Relaxed structures: amorphous Zn51In33Hf8Sn8 oxide

A learned potential made each cell by melting and quenching, and DFT then relaxed it at 0 K.

A cell of the glass, with its volume free (Hf3In14O57Sn4Zn22), relaxed in r2SCAN+rVV10:
100
Lattice="10.8508 0 0 0 10.8508 0 0 0 10.8508" pbc="T T T"
O 4.884 4.82 0.284
Zn 3.676 1.156 0.658
O 10.203 6.309 0.665
Zn 6.458 3.669 0.803
Zn 8.843 10.529 0.776
O 8.376 4.102 0.994
O 4.865 8.029 0.997
O 2.465 10.446 1.031
O 2.4 6.823 1.146
O 7.429 9.222 1.113
O 5.23 10.785 1.296
O 10.328 9.403 1.409
Zn 1.348 3.266 1.719
Zn 9.291 2.455 1.79
O 3.324 2.773 1.787
In 3.579 5.173 1.804
Zn 0.778 10.759 1.9
O 0.317 1.762 2.344
Zn 5.957 7.148 2.298
O 8.269 0.828 2.376
In 9.163 5.681 2.42
In 3.736 9.415 2.402
O 5.925 3.147 2.633
Zn 1.269 6.888 2.676
Sn 6.737 10.352 2.748
O 1.637 4.89 2.784
O 7.529 6.631 3.235
Zn 9.865 8.845 3.218
O 4.648 6.008 3.371
O 3.089 0.405 3.516
Sn 4.322 2.124 3.511
O 9.176 3.888 3.483
O 10.446 7.04 3.648
O 5.516 8.74 3.599
O 2.564 8.119 3.741
O 0.251 10.285 3.922
O 5.626 0.586 4.008
O 8.221 9.547 3.978
Zn 9.314 0.623 4.159
In 7.245 3.413 4.241
In 1.381 1.414 4.289
O 2.789 2.932 4.616
Zn 1.877 4.662 4.646
Sn 4.08 7.16 4.928
In 7.274 7.938 4.957
O 7.888 1.54 5.059
O 10.459 2.01 5.166
O 5.399 2.815 5.279
In 1.698 9.381 5.324
Zn 9.825 3.814 5.387
Zn 10.469 6.962 5.666
O 3.136 5.613 5.824
O 0.366 5.085 5.875
Hf 6.256 0.918 5.958
O 8.015 4.222 6.084
O 5.76 7.03 6.061
O 1.629 0.407 6.217
Zn 4.402 4.169 6.184
O 3.492 8.636 6.178
O 6.658 9.786 6.401
O 8.651 7.543 6.507
O 0.487 8.377 6.631
Zn 10.628 1.157 6.855
O 4.597 0.544 7.263
O 7.021 1.779 7.623
O 3.339 3.322 7.569
In 1.531 4.556 7.619
In 4.832 9.261 7.551
In 2.706 1.32 7.792
O 5.579 4.719 7.831
O 9.549 0.016 7.918
O 0.835 2.555 7.854
Zn 6.433 6.493 7.889
In 8.022 9.358 7.932
Hf 7.477 3.751 7.964
Zn 9.449 6.727 8.115
Zn 0.194 9.39 8.303
O 9.172 3.061 8.849
O 0.063 5.637 8.772
O 8.013 5.564 8.833
O 6.273 8.194 8.794
O 1.391 0.187 9.115
Zn 5.579 1.198 9.057
Zn 8.401 1.212 9.141
O 2.824 5.25 9.209
O 9.343 8.388 9.151
Hf 4.4 3.951 9.35
O 4.213 9.776 9.511
O 6.951 10.682 9.536
In 0.299 1.898 9.759
O 3.83 1.964 9.752
O 6.326 3.05 9.756
O 1.09 8.311 9.771
Zn 2.396 9.625 10.136
In 9.572 4.663 10.207
In 1.446 6.328 10.273
Sn 5.847 9.282 10.631
O 9.504 1.243 10.819
O 0.587 3.659 10.837
Zn 10.184 8.161 10.841

A cell of the glass, with its volume free (Hf4In14O57Sn3Zn22), relaxed in r2SCAN+rVV10:
100
Lattice="10.8067 0 0 0 10.8067 0 0 0 10.8067" pbc="T T T"
In 5.32 2.718 0.114
Zn 3.591 5.625 0.077
O 10.049 4.178 0.185
O 10.554 9.092 0.21
In 3.041 0.232 0.476
Zn 1.016 3.056 0.473
In 1.504 8.032 0.648
In 6.788 6.403 0.693
Zn 5.899 9.357 0.791
O 9.317 1.637 0.885
O 6.671 4.307 0.872
Zn 10.739 0.097 1.049
Zn 9.112 8.117 0.997
O 7.775 9.571 1.34
O 6.573 1.574 1.444
O 3.85 2.123 1.595
O 4.489 10.233 1.747
O 3.477 5.398 2.02
O 5.708 7.701 2
O 1.914 9.594 2.047
Zn 9.872 3.374 2.1
Hf 8.116 0.548 2.209
O 1.01 3.596 2.285
O 8.335 6.982 2.354
O 0.47 7.175 2.387
Zn 2.913 3.506 2.531
Zn 6.833 4.24 2.787
O 10.102 10.532 2.863
In 5.172 1.045 2.992
Zn 1.934 6.071 3.063
Zn 7.224 8.474 3.14
Zn 4.68 6.554 3.168
O 8.741 4.412 3.262
Zn 3.452 9.241 3.251
Zn 0.425 8.931 3.368
O 9.015 1.85 3.564
O 6.889 10.598 3.696
In 9.775 6.18 3.825
O 6.142 2.727 4.022
O 5.906 5.392 4.229
O 3.215 7.447 4.162
O 1.537 1.73 4.441
O 3.36 3.746 4.4
Hf 10.511 0.933 4.542
O 4.212 10.666 4.498
Zn 8.257 3.155 4.727
O 0.979 5.596 4.723
O 9.856 8.064 4.72
O 6.506 8.132 4.934
O 0.976 10.05 5.03
Sn 5.041 3.725 5.35
Zn 5.972 9.986 5.345
In 1.477 3.646 5.395
O 10.296 3.021 5.737
In 2.626 0.445 5.756
O 8.584 5.463 5.768
Sn 6.847 6.444 5.852
O 9.482 0.072 6.037
In 2.562 6.708 6.141
Hf 10.446 9 6.351
O 7.715 2.802 6.558
O 5.693 4.981 6.777
O 2.73 4.701 6.884
O 4.756 2.502 7.018
O 1.231 7.991 6.98
O 1.993 2.013 7.14
O 6.571 10.514 7.103
Sn 9.322 4.046 7.217
O 3.557 10.308 7.325
In 8.271 0.955 7.504
O 3.896 7.293 7.669
O 6.849 7.082 7.759
O 9.25 8.317 7.833
Zn 6.413 3.519 7.998
O 10.413 5.486 8.044
O 0.528 10.342 8.048
Zn 2.185 9.214 8.15
In 5.073 0.512 8.334
Hf 3.188 3.325 8.258
Zn 5.187 6.043 8.435
O 9.663 2.364 8.48
Zn 8.76 6.474 8.633
In 7.293 8.944 8.649
In 0.726 1.472 8.726
O 7.957 4.55 8.741
O 8.457 10.605 9.207
O 6.669 2.109 9.334
Zn 4.205 8.27 9.339
Zn 10.046 9.524 9.253
O 1.562 3.433 9.451
O 4.457 4.266 9.557
O 3.847 1.561 9.652
Zn 0.445 5.178 9.736
O 5.576 9.645 9.675
O 2.674 9.239 10.093
O 8.079 7.427 10.217
In 8.476 3.001 10.255
O 5.072 6.764 10.277
O 1.833 6.295 10.428
O 1.178 1.094 10.803

A cell of the glass, with its volume free (Hf3In14O57Sn4Zn22), relaxed in r2SCAN+rVV10:
100
Lattice="10.8353 0 0 0 10.8353 0 0 0 10.8353" pbc="T T T"
In 1.074 0.205 0.143
O 8.58 4.446 0.139
In 9.056 2.375 0.194
Zn 10.534 7.791 0.504
O 8.463 8.138 0.602
In 4.398 10.648 0.571
O 5.215 6.686 0.747
O 8.766 0.371 1.051
O 2.083 3.732 1.117
Zn 3.435 7.771 1.201
O 0.161 5.879 1.391
O 6.232 9.763 1.528
Zn 5.466 3.117 1.566
O 7.333 2.696 1.665
O 3.04 9.524 1.858
O 0.76 0.598 2.17
Zn 6.716 0.944 2.166
O 4.678 1.325 2.18
Zn 8.494 4.258 2.179
O 9.914 2.812 2.289
Zn 1.015 2.737 2.536
Zn 3.149 4.64 2.465
Zn 5.877 6.244 2.531
O 2.726 6.527 2.507
Zn 8.763 7.749 2.463
O 10.748 8.246 2.495
O 7.792 5.945 2.736
O 5.014 4.495 2.895
In 9.545 0.828 2.996
Sn 0.714 6.478 3.259
In 1.343 9.649 3.273
O 1.461 4.594 3.648
In 6.254 9.351 3.575
O 7.64 0.334 3.8
O 5.21 7.519 3.925
In 3.73 0.961 4.1
O 8.036 8.344 4.137
O 1.839 2.128 4.325
Zn 3.459 6.833 4.365
O 10.05 6.092 4.547
O 10.428 10.499 4.509
O 1.741 7.77 4.583
Zn 8.17 6.355 4.672
In 5.737 4.191 4.943
O 5.212 10.506 4.864
O 2.325 10.458 4.991
O 4.829 2.396 5.059
O 7.57 3.119 5.115
Sn 2.056 3.838 5.394
O 3.73 5.118 5.496
In 6.569 1.216 5.62
In 8.887 9.565 5.654
Zn 0.811 0.75 5.756
O 6.637 5.951 5.754
Zn 5.686 7.668 5.924
Zn 2.456 8.914 6.12
Zn 9.037 3.305 6.247
Zn 10.524 6.269 6.451
O 8.37 0.55 6.585
O 1.054 4.976 6.697
O 6.97 8.932 6.678
O 10.572 2.281 6.792
O 9.634 7.964 6.968
O 4.235 8.469 6.959
O 2.617 2.864 7.082
O 9.032 4.941 7.33
O 0.3 10.553 7.412
O 5.611 0.973 7.53
O 5.845 3.799 7.589
In 3.881 4.452 7.635
Zn 6.968 5.34 7.578
O 1.746 7.906 7.642
Zn 0.925 3.379 7.987
In 5.496 9.881 8.052
Hf 9.631 0.894 8.152
Zn 8.001 8.17 8.162
O 4.661 6.231 8.53
In 0.06 8.753 8.509
Hf 3.343 7.749 8.799
In 6.207 2.265 9.045
O 8.295 2.304 8.986
O 7.658 6.386 9.064
O 8.974 9.948 9.093
Sn 9.297 5.208 9.32
O 2.813 4.405 9.47
O 6.615 8.773 9.507
O 0.119 4.052 9.572
O 10.659 6.671 9.619
O 4.012 9.384 9.637
O 10.626 1.408 9.916
Zn 4.6 5.329 10.309
O 6.216 0.582 10.359
O 0.761 9.122 10.421
O 2.909 0.97 10.51
Zn 3.151 2.783 10.499
O 5.084 3.434 10.515
O 2.603 6.837 10.478
Hf 1.305 5.271 10.674
Zn 6.83 7.158 10.658
Sn 7.677 9.969 10.752

A cell of the glass, with its volume free (Hf4In14O57Sn3Zn22), relaxed in r2SCAN+rVV10:
100
Lattice="10.6871 0 0 0 10.6871 0 0 0 10.6871" pbc="T T T"
Sn 8.629 7.505 0.046
O 4.896 9.605 0.045
O 9.443 5.592 0.235
Zn 4.88 6.164 0.166
O 10.576 1.288 0.444
O 7.02 3.72 0.383
Hf 0.047 9.929 0.398
O 5.25 1.596 0.507
O 2.632 2.081 0.515
O 1.396 4.556 0.46
O 6.557 7.227 0.527
In 8.739 2.437 0.582
O 2.038 9.742 0.573
In 6.702 10.623 0.708
O 4.323 4.599 1.15
O 3.421 7.24 1.063
Zn 1.017 2.822 1.39
O 7.943 1.069 2.147
In 4.011 2.486 2.105
O 9.91 3.355 2.072
Zn 6.229 4.391 2.073
In 2.404 5.655 2.103
O 0.53 6.547 2.119
O 8.791 7.546 2.099
In 4.11 8.925 2.143
Sn 9.635 5.354 2.334
O 6.193 9.484 2.436
O 10.661 9.96 2.428
Zn 6.881 7.408 2.497
O 3.673 0.531 2.75
O 2.337 3.599 2.969
O 7.679 5.329 2.99
Zn 10.518 8.123 2.966
Zn 1.723 0.062 3.106
Zn 9.682 0.975 3.073
O 5.192 7.174 3.427
O 5.201 3.555 3.568
O 2.676 9.135 3.691
In 7.146 10.58 3.887
O 0.609 1.41 4.065
O 2.35 6.138 4.189
Zn 0.893 3.277 4.293
O 10.134 4.75 4.326
Zn 3.891 0.116 4.633
O 9.012 0.019 4.728
In 3.67 4.675 4.756
O 10.403 7.585 4.801
Zn 8.106 5.01 4.903
Zn 1.757 8.218 5.047
O 5.82 0.867 5.112
Zn 6.148 2.783 5.175
Sn 5.492 7.617 5.317
O 7.064 8.908 5.316
Zn 9.169 8.885 5.378
O 7.888 3.304 5.639
Zn 10.573 0.69 5.822
In 0.595 5.705 5.794
O 1.988 3.85 5.922
O 3.179 1.197 6.045
O 4.362 9.209 5.993
O 6.99 6.294 6.125
O 1.023 9.862 6.226
O 4.741 3.625 6.304
O 4.303 6.294 6.258
O 1.615 7.238 6.717
In 5.726 10.494 6.92
Zn 2.651 10.35 7.176
Hf 3.129 2.742 7.325
Zn 8.893 3.4 7.302
O 9.28 8.831 7.345
O 9.666 1.519 7.366
Zn 7.842 7.562 7.37
O 10.13 5.098 7.495
In 5.652 5.164 7.52
Zn 3.228 7.079 7.86
In 0.592 8.595 7.983
O 6.792 9.301 8.227
O 5.089 1.226 8.259
O 7.07 3.831 8.309
In 8.634 10.5 8.535
O 2.403 1.152 8.558
O 1.592 3.58 8.604
O 2.74 8.96 8.608
O 4.339 3.706 8.897
O 4.918 6.625 8.921
In 0.406 1.829 8.989
O 7.967 6.678 9.027
O 0.019 10.422 9.065
O 1.859 6.376 9.193
Hf 0.372 5.083 9.387
Hf 5.946 2.545 9.519
O 9.664 3.379 9.54
Zn 5.761 8.277 9.56
Zn 8.02 4.838 9.702
O 7.595 1.227 9.756
In 3.418 0.338 10.211
O 10.596 8.043 10.153
Zn 2.99 3.846 10.265
Zn 2.215 7.914 10.359
O 8.492 9.562 10.683

A cell of the glass, with its volume free (Hf3In14O54Sn3Zn21), relaxed in r2SCAN+rVV10:
95
Lattice="10.7301 0 0 0 10.7301 0 0 0 10.7301" pbc="T T T"
O 1.079 1.684 0.06
O 1.339 4.793 0.217
Zn 9.986 4.974 0.173
Zn 7.694 6.877 0.184
Zn 7.493 10.321 0.469
O 9.054 9.211 0.834
Zn 1.045 0.001 0.996
O 9.653 3.235 1.002
O 4.05 4.786 1.109
O 9.405 6.408 1.237
O 6.155 6.627 1.158
O 2.819 9.787 1.347
Zn 4.989 8.24 1.442
O 5.815 9.962 1.449
In 4.124 0.645 1.484
O 1.084 7.617 1.504
Zn 2.459 5.86 1.647
In 1.119 3.171 1.652
O 6.909 3.54 1.731
O 8.136 0.627 2.363
O 2.578 1.917 2.445
O 3.624 7.3 2.463
Hf 8.5 2.546 2.645
In 5.538 5.066 2.552
Zn 9.339 9.688 2.738
O 0.598 10.073 2.765
O 1.201 4.953 2.888
In 10.438 6.676 3.044
Sn 2.259 8.692 3.045
O 5.078 1.32 3.179
Zn 6.426 10.708 3.243
O 10.515 2.464 3.335
O 8.934 8.029 3.837
Zn 0.444 0.741 4.122
O 4.801 3.837 4.09
O 6.012 6.454 4.149
Hf 3.527 2.183 4.24
O 9.506 5.205 4.191
O 1.093 7.637 4.283
O 3.665 9.328 4.445
O 7.8 2.831 4.457
In 0.491 4.078 4.68
O 6.485 9.58 4.729
O 9.491 0.158 4.902
In 7.878 6.118 5.016
O 2.006 0.991 5.166
Sn 5.221 8.078 5.243
O 2.447 3.648 5.328
Zn 3.913 5.013 5.405
In 8.428 9.232 5.486
In 6.172 2.721 5.735
Zn 9.044 1.839 5.788
O 3.672 6.826 5.834
O 4.485 1.466 5.911
Zn 1.446 7.13 6.042
O 10.537 2.943 6.306
O 7.176 7.631 6.341
In 3.288 10.42 6.332
O 5.268 4.321 6.714
O 8.015 4.873 6.699
Zn 1.607 2.275 6.815
O 7.457 1.569 6.884
O 0.756 5.591 6.973
O 1.88 8.763 7.069
O 4.686 8.974 7.13
Zn 9.76 4.54 7.243
O 9.24 9.264 7.449
Zn 3.35 7.522 7.722
O 2.185 0.642 7.933
Zn 6.605 5.246 7.886
Zn 4.112 3.902 8.145
In 0.498 10 8.055
Zn 7.968 7.84 8.178
In 8.007 0.273 8.301
O 9.995 0.949 8.345
O 2.317 3.335 8.426
O 3.381 5.807 8.639
Sn 1.428 5.18 8.915
Zn 5.46 8.697 8.909
O 6.301 6.817 8.962
O 10.23 4.182 9.104
O 7.099 9.512 9.349
O 5.705 4.151 9.369
Zn 2.641 1.696 9.53
O 9.015 6.981 9.529
O 1.096 7.109 9.474
In 9.912 2.214 9.913
O 0.745 9.58 10.121
O 7.81 1.446 10.179
O 4.176 8.056 10.221
In 4.81 5.942 10.262
O 4.401 1.591 10.406
Zn 2.354 8.405 10.496
In 6.173 2.688 10.689
Hf 10.354 7.907 10.728

A cell of the glass, with its volume free (Hf3In14O56Sn4Zn21), relaxed in r2SCAN+rVV10:
98
Lattice="10.6911 0 0 0 10.6911 0 0 0 10.6911" pbc="T T T"
Zn 1.001 8.941 0.234
Zn 5.192 9.887 0.262
In 4.546 6.709 0.419
Zn 2.831 0.685 0.485
In 5.237 2.817 0.545
In 8.777 8.687 0.606
O 2.708 5.84 0.741
In 7.372 5.141 0.845
O 0.163 7.162 0.802
Sn 10.596 1.319 0.916
Zn 2.28 3.667 1.153
O 4.779 0.855 1.404
O 7.031 3.13 1.526
O 2.186 9.742 1.491
O 4.644 8.539 1.572
O 9.82 10.302 1.644
O 1.665 1.838 1.715
O 5.903 6.168 2.017
In 1.44 6.59 2.37
O 9.735 2.398 2.52
O 4.292 3.289 2.53
O 8.099 8.197 2.643
O 1.473 4.547 2.728
O 8.601 4.951 2.81
In 6.052 8.237 3.049
Zn 10.365 4.226 3.204
Sn 2.926 9.078 3.174
Zn 9.697 9.156 3.226
Sn 4.838 1.348 3.32
Hf 7.778 2.994 3.36
In 4.912 5.175 3.546
O 3.227 7.097 3.568
O 0.771 8.27 3.57
O 6.789 1.225 3.798
O 4.746 9.88 3.824
Zn 10.48 1.248 3.943
Zn 8.087 6.447 3.904
Zn 2.15 3.578 4.342
O 6.401 3.952 4.426
O 6.206 6.807 4.619
O 2.244 10.067 4.813
O 9.795 10.332 4.771
O 1.28 1.948 4.903
O 3.925 1.839 4.964
O 8.896 2.237 5.041
O 0.291 4.436 5.111
O 3.599 4.664 5.128
O 9.22 7.149 5.261
Hf 0.599 9.053 5.581
Zn 5.036 9.388 5.749
O 6.972 9.648 5.691
Sn 7.724 0.784 5.812
Zn 5.063 3.273 5.843
Zn 10.415 2.85 6.215
In 2.922 6.295 6.197
Hf 2.492 1.034 6.312
O 1.127 7.226 6.278
In 10.198 5.763 6.449
Zn 8.244 8.406 6.397
Zn 5.933 6.507 6.586
O 6.312 1.956 6.668
O 4.324 7.76 6.65
O 4.159 10.53 6.983
O 9.877 9.159 7.091
O 1.544 10.062 7.213
O 5.684 4.654 7.284
O 9.225 3.97 7.38
O 0.814 1.881 7.491
O 3.459 2.457 7.583
O 8.505 0.887 7.704
O 7.367 7.239 7.698
In 7.278 3.351 7.973
O 2.623 5.453 8.123
Zn 4.881 1.147 8.268
In 10.425 0.249 8.394
Zn 0.134 8.131 8.398
In 3.392 9.046 8.361
O 10.313 6.266 8.497
In 4.156 4.241 8.714
Zn 8.446 6.167 8.945
Zn 1.834 2.456 9.093
Zn 6.679 8.221 9.211
Zn 9.816 3.559 9.345
O 1.859 8.034 9.34
O 6.183 2.106 9.403
O 4.831 7.951 9.492
Zn 7.681 0.811 9.606
O 8.104 4.415 9.702
O 3.959 10.667 9.665
In 1.329 5.959 9.808
O 10.056 9.32 9.784
O 1.125 0.746 10.014
O 9.327 1.75 10.111
O 0.814 3.908 10.133
O 3.359 2.966 10.298
O 7.102 9.807 10.333
O 5.38 4.868 10.359
O 7.727 7.033 10.577
